Relaxed structures from a DFT study of an O vacancy near the interface of amorphous HfO2 on amorphous InGa3Zn2O8

They can include metastable forms and reference structures, such as a clean host or a free molecule. Learned potentials proposed many of the starting structures, and made any amorphous part.

A periodic cell (Ga30Hf40In10O159Zn20, charge +1, net moment 1 μB), relaxed in r2SCAN:
259
Lattice="11 0 0 0 11 0 0 0 25.96" pbc="T T T"
O 6.302 8.4 0.007
Ga 0.876 4.859 0.196
O 0.635 1.337 0.368
Ga 1.823 9.364 0.553
O 4.523 5.751 0.725
O 4.288 10.99 0.659
O 0.544 8.062 0.823
O 10.286 5.845 0.945
O 3.459 8.464 0.911
Zn 4.775 1.891 0.988
In 9.742 2.443 1.092
O 7.709 9.962 1.329
Zn 7.294 0.855 1.728
O 1.842 5.513 1.685
O 7.185 5.87 1.713
Zn 7.086 7.976 1.793
In 9.797 9.812 1.836
O 1.047 10.372 1.937
Ga 1.409 1.297 2.123
O 6.23 2.619 2.138
Zn 5.723 4.573 2.081
Ga 4.509 9.776 2.096
O 3.163 2.027 2.174
Ga 0.517 6.78 2.275
O 9.04 7.778 2.342
O 0.594 3.035 2.381
O 9.348 0.863 2.469
Ga 8.9 5.613 2.535
In 3.477 6.765 2.466
O 8.901 3.727 2.551
Zn 2.635 3.839 2.697
O 5.238 8.076 2.861
O 5.78 0.057 2.983
O 1.72 7.861 3.16
O 4.251 4.888 3.369
O 3.354 10.171 3.482
Zn 7.559 2.874 3.625
O 10.597 5.798 3.561
Zn 4.064 1.017 3.703
Ga 1.516 9.67 3.732
Ga 0.17 4.069 3.888
O 10.314 9.638 3.991
O 1.184 0.761 4.063
O 8.179 6.038 4.301
In 10.095 0.797 4.499
In 9.065 7.942 4.497
Ga 6.753 10.644 4.469
O 1.905 4.258 4.569
Ga 5.463 7.866 4.713
O 7.108 8.878 4.693
O 8.031 0.962 4.938
O 3.483 6.877 4.862
O 10.238 2.963 5.029
O 6.62 3.539 5.115
Ga 3.482 5.026 5.16
O 3.699 1.99 5.26
Ga 7.222 5.175 5.567
O 1.629 9.318 5.592
O 5.903 6.425 5.73
O 5.875 0.238 5.976
In 1.916 1.269 6.008
Ga 2.757 8.007 6.096
Zn 5.082 2.884 6.188
O 4.571 8.674 6.334
O 10.829 0.329 6.545
O 9.73 7.895 6.466
Zn 0.011 9.317 6.654
Ga 7.474 1.101 6.764
Ga 10.431 3.388 6.801
O 4.093 4.521 6.844
Ga 4.738 10.365 7.094
O 1.054 2.661 7.316
O 10.521 5.139 7.279
O 7.931 5.165 7.299
O 3.04 0.029 7.381
Zn 5.636 7.217 7.424
O 6.327 2.299 7.592
O 9.096 2.301 7.59
Ga 9.115 6.596 7.62
O 2.034 7.402 7.677
O 8.326 10.751 7.793
Ga 9.957 0.607 8.204
Zn 0.929 5.86 8.238
O 7.401 7.618 8.237
O 0.38 9.823 8.643
O 5.783 10.355 8.597
In 7.692 3.583 8.714
Ga 4.215 4.646 8.774
Ga 7.445 9.396 8.838
O 4.55 6.642 8.918
Ga 2.189 10.343 8.871
Zn 1.755 2.653 9.025
O 3.768 2.846 9.126
Zn 5.51 1.459 9.167
O 10.192 6.882 9.216
Ga 2.835 7.382 9.409
O 3.448 9.164 9.523
O 6.002 4.588 9.597
O 2.359 5.452 9.569
O 1.962 0.768 9.969
O 9.969 1.004 10.043
Ga 10.704 8.681 9.987
O 7.185 2.02 10.12
O 8.931 9.346 10.12
In 6.367 6.597 10.174
O 8.816 4.151 10.516
O 6.412 8.782 10.488
O 1.331 7.832 10.572
Ga 4.847 9.832 10.648
Ga 9.564 5.847 10.693
O 4.86 0.649 10.762
O 1.158 3.141 10.786
Ga 8.35 0.88 10.957
In 3.374 2.009 11.141
Zn 0.538 0.44 11.176
O 8.182 6.867 11.208
Ga 1.872 4.843 11.377
Zn 7.243 3.388 11.663
O 3.546 4.038 11.663
O 10.997 5.297 11.684
Ga 7.945 8.782 11.676
O 0.071 9.598 11.825
In 10.352 3.083 12.04
O 5.314 6.489 11.97
O 7.668 10.673 12.171
O 4.427 9.237 12.334
O 8.476 2.029 12.477
Ga 1.13 8.037 12.462
Ga 4.817 4.897 12.58
O 2.102 6.33 12.788
O 2.979 1.005 12.9
O 0.149 1.258 12.919
O 6.018 3.578 13.137
Zn 5.694 8.001 13.161
O 1.313 3.72 13.419
O 10.582 7.405 13.382
O 7.584 8.298 13.399
Zn 10.383 10.375 13.446
Zn 3.449 10.204 13.576
O 9.664 4.182 13.759
Hf 0.211 5.502 13.844
Hf 7.472 0.776 13.998
O 2.079 8.626 14.033
Hf 1.78 1.97 14.126
O 4.248 5.239 14.361
Zn 8.957 7.546 14.529
Hf 3.134 6.941 14.665
O 8.863 10.663 14.696
O 4.881 7.979 14.93
O 0.293 10.555 15.123
Hf 5.332 3.812 15.215
O 6.035 10.769 15.15
O 8.471 2.121 15.29
O 1.608 5.722 15.327
O 3.009 10.782 15.385
O 3.378 2.624 15.483
O 7.042 4.917 15.566
O 9.97 5.94 15.566
Hf 8.893 4.143 15.698
O 0.692 1.937 15.842
Hf 9.952 0.85 16.084
O 7.947 7.924 16.145
Hf 1.509 9.427 16.17
Hf 4.539 0.728 16.316
Hf 6.135 8.862 16.34
O 2.674 7.689 16.576
O 10.911 8.084 16.76
O 10.921 4.049 16.943
Hf 0.565 6.158 17.021
Hf 1.845 2.983 17.212
O 5.256 4.026 17.177
O 4.701 9.868 17.462
O 9.959 10.417 17.524
O 5.473 7.306 17.561
O 5.982 1.238 17.673
O 8.394 4.332 17.662
O 9.54 1.868 17.849
Hf 6.773 5.636 17.816
Hf 9.048 8.521 17.787
O 3.464 1.816 17.921
O 2.067 10.146 17.895
O 2.112 4.849 17.984
O 7.325 9.68 17.957
Hf 3.632 8.127 18.402
O 1.022 1.844 18.652
O 8.169 6.857 18.69
Hf 10.038 3.676 18.842
Hf 5.271 2.848 18.87
O 10.713 5.777 18.861
O 1.654 7.585 19.026
Hf 10.131 0.492 19.244
Hf 6.526 0.061 19.323
Hf 2.687 0.487 19.383
O 6.076 4.79 19.461
O 3.825 6.46 19.614
O 10.081 8.43 19.567
O 6.965 2.136 19.832
Hf 1.77 5.676 19.899
O 4.67 0.969 20.014
O 3.43 9.482 20.011
O 8.435 10.845 20.142
O 8.822 4.536 20.201
O 0.791 10.783 20.194
O 0.705 3.964 20.309
O 4.161 3.463 20.449
Hf 9.428 6.487 20.436
O 9.852 2.134 20.459
Hf 0.87 8.771 20.546
O 6.197 9.81 20.964
O 2.366 1.629 21.145
Hf 4.731 5.357 21.173
Hf 7.649 3.303 21.331
O 0.378 6.786 21.271
O 8.066 7.697 21.334
Hf 0.561 2.363 21.521
O 2.659 5.622 21.719
Hf 8.141 9.639 21.842
Hf 4.4 9.073 21.855
Hf 4.209 2.044 22.041
O 6.621 4.919 21.997
O 5.306 7.209 21.992
O 10.289 9.472 21.96
O 2.306 8.451 22.075
O 9.11 5.67 22.433
O 6.229 2.167 22.511
O 4.224 10.984 22.518
O 4.234 4.007 22.909
O 8.71 2.827 22.977
Hf 7.244 6.681 22.95
O 0.475 3.513 23.13
Hf 1.652 6.783 23.071
O 0.437 0.962 23.22
O 7.234 8.714 23.507
O 8.698 10.777 23.507
Hf 10.697 10.179 23.771
Hf 9.647 4.416 23.909
O 3.176 1.731 24.024
O 0.362 8.222 23.966
O 4.285 8.934 24.004
Hf 7.107 2.208 24.421
O 3.117 6.38 24.393
O 0.33 5.806 24.505
O 5.81 5.985 24.466
Hf 3.928 10.87 24.558
O 6.074 0.315 24.681
Hf 1.269 2.2 24.66
O 8.521 6.534 24.708
Hf 4.148 4.499 24.804
O 1.918 10.3 24.946
O 8.031 3.928 25.098
Hf 7.512 9.979 25.166
O 5.422 3.01 25.404
Hf 10.215 7.369 25.394
Hf 4.646 7.475 25.361
O 10.682 3.508 25.531
O 2.337 3.839 25.474
O 9.622 9.42 25.514
Zn 7.209 5.501 25.816
O 8.209 1.268 25.889

A periodic cell (Ga30Hf40In10O159Zn20, charge +2), relaxed in r2SCAN:
259
Lattice="11 0 0 0 11 0 0 0 25.96" pbc="T T T"
O 6.364 8.355 -0.001
Ga 0.909 4.819 0.234
O 0.666 1.302 0.366
Ga 1.858 9.326 0.559
O 4.559 5.712 0.732
O 4.31 10.967 0.655
O 0.637 7.973 0.78
O 3.507 8.441 0.909
Zn 4.794 1.865 1.003
O 10.307 5.805 0.959
In 9.746 2.436 1.09
O 7.718 9.945 1.334
Zn 7.303 0.84 1.731
O 1.873 5.484 1.714
O 7.214 5.86 1.72
Zn 7.119 7.957 1.806
In 9.809 9.817 1.841
O 1.05 10.334 1.925
Ga 1.423 1.281 2.124
O 6.249 2.604 2.143
Zn 5.756 4.561 2.119
Ga 4.53 9.761 2.102
O 3.181 2.009 2.179
Ga 0.536 6.759 2.282
O 9.095 7.776 2.323
O 0.615 3.027 2.363
O 9.356 0.859 2.462
Ga 8.926 5.588 2.54
In 3.494 6.759 2.474
O 8.908 3.705 2.558
Zn 2.684 3.818 2.728
O 5.259 8.066 2.866
O 5.786 0.045 2.985
O 1.727 7.854 3.161
O 4.276 4.903 3.395
O 3.361 10.153 3.477
Zn 7.578 2.835 3.644
O 10.613 5.782 3.57
Zn 4.07 0.993 3.714
Ga 1.52 9.66 3.732
Ga 0.205 4.058 3.876
O 1.187 0.75 4.047
O 10.319 9.646 3.993
O 8.186 6.057 4.284
In 10.091 0.799 4.494
In 9.084 7.948 4.487
Ga 6.759 10.643 4.475
O 1.93 4.258 4.58
Ga 5.469 7.885 4.723
O 7.122 8.88 4.693
O 8.012 0.996 4.912
O 3.482 6.908 4.878
O 10.271 2.957 5.015
O 6.615 3.56 5.1
Ga 3.488 5.063 5.182
O 3.692 1.983 5.256
Ga 7.216 5.198 5.536
O 1.637 9.337 5.596
O 5.885 6.428 5.723
O 5.871 0.23 5.98
In 1.909 1.263 6.001
Ga 2.775 8.043 6.118
Zn 5.056 2.922 6.162
O 4.59 8.693 6.37
O 10.822 0.325 6.524
O 9.733 7.909 6.46
Ga 7.428 1.151 6.744
Zn 0.022 9.315 6.667
Ga 10.446 3.409 6.78
O 4.082 4.547 6.876
Ga 4.739 10.392 7.126
O 1.046 2.651 7.317
O 7.897 5.228 7.28
O 10.501 5.153 7.282
O 3.036 0.047 7.394
Zn 5.638 7.2 7.432
O 9.065 2.329 7.51
O 6.272 2.343 7.57
Ga 9.093 6.641 7.625
O 2.053 7.441 7.703
O 8.279 10.78 7.746
Ga 9.913 0.642 8.135
Zn 0.918 5.911 8.202
O 7.374 7.662 8.241
In 7.69 3.618 8.623
O 0.403 9.808 8.639
O 5.738 10.454 8.671
Ga 4.191 4.661 8.81
Ga 7.422 9.446 8.827
Ga 2.188 10.346 8.877
Zn 1.732 2.634 9.031
O 4.56 6.636 8.951
Zn 5.408 1.551 9.217
O 3.755 2.871 9.189
O 10.204 6.923 9.2
Ga 2.83 7.416 9.447
O 2.351 5.494 9.553
O 3.462 9.19 9.557
O 6.03 4.579 9.711
O 9.979 1.042 9.944
O 1.959 0.764 9.987
O 7.168 2.028 9.992
Ga 10.702 8.701 9.992
O 8.924 9.352 10.054
In 6.327 6.639 10.23
O 8.839 4.211 10.399
O 6.401 8.838 10.505
O 1.335 7.887 10.639
Ga 9.566 5.898 10.671
Ga 4.848 9.923 10.658
O 1.157 3.167 10.784
O 4.833 0.757 10.929
Ga 8.382 1.009 10.872
Zn 0.5 0.384 11.129
O 8.169 6.895 11.203
In 3.231 2.059 11.254
Ga 1.848 4.897 11.322
Zn 7.073 3.554 11.398
O 0.01 5.338 11.646
Ga 7.968 8.813 11.626
O 3.487 4.084 11.711
O 10.931 9.597 11.873
In 10.259 3.22 12.002
O 5.294 6.486 12.043
O 7.912 10.755 12.142
O 8.31 2.247 12.348
O 4.479 9.373 12.386
Ga 1.038 8.104 12.53
O 10.79 1.228 12.707
Ga 4.737 4.898 12.682
O 2.113 6.316 12.819
O 2.62 1.091 12.973
O 5.996 3.53 13.053
Zn 5.693 8.062 13.156
Zn 9.752 10.589 13.178
O 10.491 7.348 13.331
O 7.595 8.396 13.369
O 1.066 3.618 13.463
Zn 3.932 10.755 13.518
O 9.522 4.444 13.676
Hf 7.145 1.246 13.797
Hf 0.276 5.528 13.848
Hf 1.202 1.792 14.191
O 1.876 8.47 14.187
Zn 8.9 7.431 14.437
O 4.426 5.221 14.498
O 8.43 0.027 14.726
O 5.371 0.875 14.719
Hf 3.178 6.92 14.693
O 4.972 7.963 14.965
O 7.603 2.653 15.146
Hf 5.972 4.011 15.183
O 3.19 10.375 15.246
O 0.322 10.917 15.169
O 10.374 2.323 15.263
O 1.729 5.649 15.353
Hf 9.232 4.031 15.675
O 7.294 5.305 15.661
O 10.181 5.874 15.654
O 2.508 2.087 15.772
Hf 1.537 9.496 16.03
Hf 9.66 0.714 16.132
O 8.111 7.968 16.101
Hf 4.133 0.554 16.55
Hf 6.193 8.553 16.482
O 2.693 7.674 16.629
O 0.026 8.108 16.753
O 0.095 3.961 17.019
O 5.473 3.841 17.075
Hf 0.754 6.22 17.052
Hf 1.891 3.058 17.413
O 4.788 9.664 17.462
O 5.848 1.051 17.647
O 8.532 4.224 17.607
O 5.562 7.1 17.618
O 10.103 10.334 17.565
O 2.364 10.548 17.618
Hf 9.174 8.462 17.79
O 9.387 1.769 17.868
Hf 6.971 5.5 17.878
O 7.418 9.609 17.949
O 2.293 4.933 18.044
O 3.492 1.939 18.128
Hf 3.68 8.008 18.448
O 0.888 1.817 18.629
O 8.264 6.805 18.679
Hf 10.092 3.591 18.849
O 10.791 5.727 18.847
Hf 5.337 2.767 18.859
O 1.699 7.571 19.029
Hf 10.161 0.453 19.254
Hf 6.555 10.975 19.314
Hf 2.732 0.455 19.474
O 6.13 4.672 19.464
O 10.147 8.35 19.595
O 3.89 6.436 19.697
O 7.017 2.028 19.795
Hf 1.813 5.648 19.956
O 3.421 9.442 19.971
O 4.713 0.886 20.069
O 0.864 10.679 20.093
O 8.476 10.773 20.143
O 8.852 4.48 20.168
O 0.783 3.907 20.278
Hf 9.498 6.424 20.444
O 9.871 2.095 20.498
O 4.244 3.394 20.479
Hf 0.906 8.719 20.607
O 6.231 9.729 20.957
O 2.369 1.619 21.165
Hf 4.788 5.27 21.224
Hf 7.699 3.218 21.318
O 0.433 6.723 21.294
O 8.13 7.642 21.329
Hf 0.571 2.361 21.575
O 2.702 5.555 21.763
Hf 8.19 9.582 21.845
Hf 4.437 9.003 21.871
O 6.69 4.851 22
O 5.366 7.147 22.017
O 10.359 9.468 21.954
Hf 4.258 1.991 22.06
O 2.366 8.382 22.088
O 9.176 5.615 22.412
O 6.279 2.104 22.493
O 4.225 10.919 22.511
O 4.295 3.959 22.934
Hf 7.3 6.627 22.948
O 8.742 2.807 22.99
O 0.518 3.519 23.15
Hf 1.692 6.719 23.117
O 0.468 0.945 23.229
O 7.311 8.652 23.516
O 8.748 10.728 23.507
Hf 10.744 10.149 23.794
Hf 9.663 4.405 23.946
O 0.37 8.175 23.947
O 3.213 1.684 24.031
O 4.345 8.885 24.001
Hf 7.138 2.163 24.426
O 3.168 6.343 24.41
O 0.373 5.772 24.538
O 5.863 5.936 24.475
Hf 3.955 10.82 24.561
O 6.1 0.265 24.659
Hf 1.31 2.178 24.68
O 8.587 6.418 24.692
Hf 4.194 4.46 24.836
O 1.94 10.244 24.935
O 8.072 3.858 25.149
Hf 7.549 9.952 25.171
O 5.457 2.958 25.405
Hf 10.246 7.338 25.41
Hf 4.704 7.433 25.376
O 10.72 3.473 25.538
O 2.377 3.805 25.495
O 9.667 9.387 25.535
Zn 7.243 5.445 25.834
O 8.232 1.206 25.876

A periodic cell (Ga30Hf40In10O159Zn20), relaxed in r2SCAN:
259
Lattice="11 0 0 0 11 0 0 0 25.96" pbc="T T T"
O 6.278 8.384 0.008
Ga 0.859 4.84 0.192
O 0.628 1.331 0.379
Ga 1.806 9.353 0.551
O 4.51 5.736 0.735
O 4.274 10.983 0.663
O 0.514 8.062 0.825
O 3.442 8.451 0.912
Zn 4.764 1.883 0.983
O 10.267 5.829 0.951
In 9.734 2.432 1.092
O 7.689 9.957 1.32
Zn 7.278 0.849 1.71
O 1.827 5.505 1.678
O 7.174 5.857 1.706
Zn 7.073 7.965 1.786
In 9.782 9.806 1.822
O 1.041 10.364 1.938
Ga 1.403 1.29 2.128
O 6.216 2.613 2.136
Zn 5.705 4.567 2.076
Ga 4.496 9.766 2.093
O 3.157 2.024 2.178
Ga 0.504 6.772 2.268
O 9.025 7.777 2.332
O 0.588 3.032 2.384
O 9.338 0.853 2.468
Ga 8.89 5.603 2.525
In 3.465 6.758 2.464
O 8.892 3.716 2.552
Zn 2.628 3.837 2.7
O 5.228 8.071 2.861
O 5.768 0.051 2.982
O 1.707 7.85 3.158
O 4.239 4.89 3.376
O 3.344 10.16 3.483
Zn 7.546 2.86 3.622
O 10.585 5.796 3.561
Zn 4.055 1.007 3.703
Ga 1.503 9.659 3.731
Ga 0.163 4.068 3.888
O 10.308 9.634 3.98
O 1.175 0.755 4.063
O 8.167 6.043 4.285
In 10.087 0.792 4.499
In 9.062 7.94 4.487
Ga 6.747 10.642 4.464
O 1.897 4.266 4.569
Ga 5.452 7.869 4.714
O 7.102 8.877 4.689
O 8.021 0.966 4.931
O 3.473 6.886 4.871
O 10.238 2.962 5.031
O 6.602 3.548 5.099
Ga 3.47 5.036 5.167
O 3.687 1.976 5.262
Ga 7.215 5.179 5.551
O 1.623 9.317 5.593
O 5.894 6.425 5.726
O 5.87 0.232 5.973
In 1.909 1.245 6.014
Ga 2.757 8.016 6.115
Zn 5.067 2.89 6.179
O 4.574 8.679 6.34
O 10.82 0.324 6.546
O 9.738 7.895 6.453
Zn 0.014 9.315 6.675
Ga 7.462 1.098 6.762
Ga 10.445 3.391 6.802
O 4.081 4.522 6.848
Ga 4.742 10.367 7.108
O 1.059 2.65 7.317
O 10.532 5.141 7.287
O 7.937 5.179 7.275
O 3.039 0.019 7.391
Zn 5.652 7.219 7.423
O 6.319 2.31 7.573
O 9.095 2.305 7.571
Ga 9.121 6.607 7.617
O 2.038 7.418 7.697
O 8.324 10.747 7.78
Ga 9.944 0.619 8.204
O 7.409 7.633 8.231
Zn 0.932 5.869 8.263
O 5.787 10.384 8.606
In 7.697 3.594 8.677
O 0.394 9.827 8.652
Ga 4.21 4.652 8.787
Ga 7.452 9.408 8.848
O 4.554 6.645 8.907
Ga 2.201 10.341 8.894
Zn 1.771 2.653 9.027
O 3.778 2.849 9.142
Zn 5.486 1.498 9.17
O 10.207 6.902 9.205
Ga 2.848 7.386 9.432
O 3.467 9.171 9.547
O 6.016 4.601 9.599
O 2.367 5.458 9.585
O 1.968 0.776 9.979
O 9.941 1.006 10.037
Ga 10.725 8.697 10.01
O 7.192 2.026 10.077
O 8.948 9.338 10.125
In 6.348 6.621 10.191
O 8.85 4.166 10.458
O 6.428 8.811 10.485
O 1.347 7.845 10.591
Ga 9.567 5.872 10.673
Ga 4.866 9.862 10.667
O 4.865 0.682 10.783
O 1.126 3.152 10.761
Ga 8.332 0.91 10.989
Zn 0.516 0.464 11.163
In 3.357 2 11.193
O 8.17 6.865 11.197
Ga 1.851 4.821 11.404
Zn 7.22 3.439 11.558
O 3.545 4.038 11.655
O 10.987 5.337 11.685
Ga 7.96 8.801 11.684
O 0.099 9.618 11.843
O 5.197 6.6 11.93
In 10.291 3.137 12.014
O 7.694 10.681 12.198
O 4.479 9.308 12.365
O 8.399 2.089 12.477
Ga 1.162 8.062 12.488
Ga 4.759 4.992 12.559
O 2.122 6.343 12.809
O 2.869 0.973 12.932
O 0.035 1.3 12.858
O 6.129 3.844 13.029
Zn 5.707 8.043 13.193
O 1.31 3.757 13.339
O 10.602 7.439 13.399
O 7.605 8.272 13.389
Zn 10.388 10.4 13.463
Zn 3.511 10.238 13.634
O 9.715 4.202 13.793
Hf 0.24 5.546 13.858
Hf 7.45 0.809 14.055
Hf 1.633 1.993 14.097
O 2.127 8.63 14.06
O 4.283 5.224 14.381
Zn 8.939 7.5 14.541
Hf 3.185 6.929 14.699
O 8.908 10.675 14.724
O 4.913 7.988 14.963
Hf 5.646 3.925 15.096
O 0.466 10.709 15.071
O 6.093 10.742 15.235
O 8.479 2.145 15.309
O 1.643 5.705 15.352
O 3.118 2.551 15.49
O 3.268 10.655 15.505
O 7.249 5.009 15.569
O 10.035 5.974 15.594
O 0.509 2.102 15.786
Hf 9.075 4.114 15.772
Hf 9.953 0.846 16.1
Hf 4.603 1.034 16.131
Hf 1.586 9.46 16.142
O 7.934 7.908 16.151
Hf 6.15 8.886 16.425
O 2.712 7.677 16.599
O 10.984 8.118 16.713
O 10.939 4.108 17.003
O 5.372 3.939 17.071
Hf 0.657 6.211 17.065
Hf 1.839 3.005 17.161
O 5.479 7.204 17.53
O 10.08 10.396 17.509
O 5.936 1.211 17.631
O 8.425 4.29 17.699
Hf 9.122 8.502 17.743
Hf 6.823 5.626 17.801
O 9.517 1.845 17.867
O 3.478 1.891 17.905
O 4.934 9.708 17.927
O 7.474 9.715 17.892
O 2.145 10.114 17.888
O 2.158 4.847 18.004
Hf 3.673 8.087 18.437
O 1.03 1.817 18.589
O 8.215 6.853 18.674
Hf 5.266 2.84 18.831
Hf 10.047 3.656 18.873
O 10.733 5.766 18.884
O 1.645 7.527 18.988
Hf 6.398 10.938 19.226
Hf 10.055 0.437 19.254
Hf 2.656 0.51 19.322
O 6.06 4.779 19.427
O 10.119 8.434 19.545
O 3.831 6.46 19.667
O 6.914 2.095 19.808
Hf 1.769 5.637 19.918
O 4.615 0.937 19.998
O 3.244 9.427 20.094
O 8.351 10.806 20.121
O 8.838 4.529 20.241
O 0.757 10.791 20.171
O 0.709 3.923 20.322
O 4.165 3.447 20.441
Hf 9.446 6.499 20.434
O 9.832 2.101 20.46
Hf 0.95 8.776 20.515
O 6.128 9.746 20.937
O 2.346 1.611 21.143
Hf 4.735 5.326 21.18
Hf 7.625 3.253 21.288
O 0.395 6.79 21.263
O 8.044 7.685 21.316
Hf 0.541 2.311 21.524
O 2.65 5.595 21.741
Hf 8.093 9.627 21.811
Hf 4.355 9.045 21.865
O 10.258 9.473 21.932
Hf 4.197 2.01 22.007
O 6.633 4.896 21.98
O 5.285 7.181 22.016
O 2.269 8.438 22.151
O 6.218 2.14 22.504
O 9.129 5.705 22.46
O 4.214 10.962 22.522
O 8.699 2.806 22.947
O 4.232 3.974 22.904
Hf 7.231 6.67 22.942
O 0.467 3.482 23.127
Hf 1.62 6.758 23.075
O 0.415 0.936 23.227
O 7.192 8.702 23.492
O 8.658 10.761 23.492
Hf 10.652 10.152 23.741
Hf 9.644 4.384 23.876
O 3.16 1.713 24.022
O 0.312 8.199 23.963
O 4.268 8.92 24.016
Hf 7.097 2.196 24.403
O 3.092 6.357 24.405
O 0.304 5.787 24.515
O 5.786 5.96 24.464
Hf 3.915 10.858 24.558
O 6.061 0.306 24.689
Hf 1.258 2.175 24.66
O 8.471 6.569 24.727
Hf 4.132 4.477 24.789
O 1.912 10.289 24.95
O 8.014 3.93 25.056
Hf 7.486 9.952 25.15
O 5.414 2.998 25.401
Hf 10.181 7.354 25.396
Hf 4.625 7.452 25.356
O 10.663 3.492 25.525
O 2.321 3.818 25.474
O 9.592 9.412 25.507
Zn 7.191 5.485 25.808
O 8.202 1.279 25.886
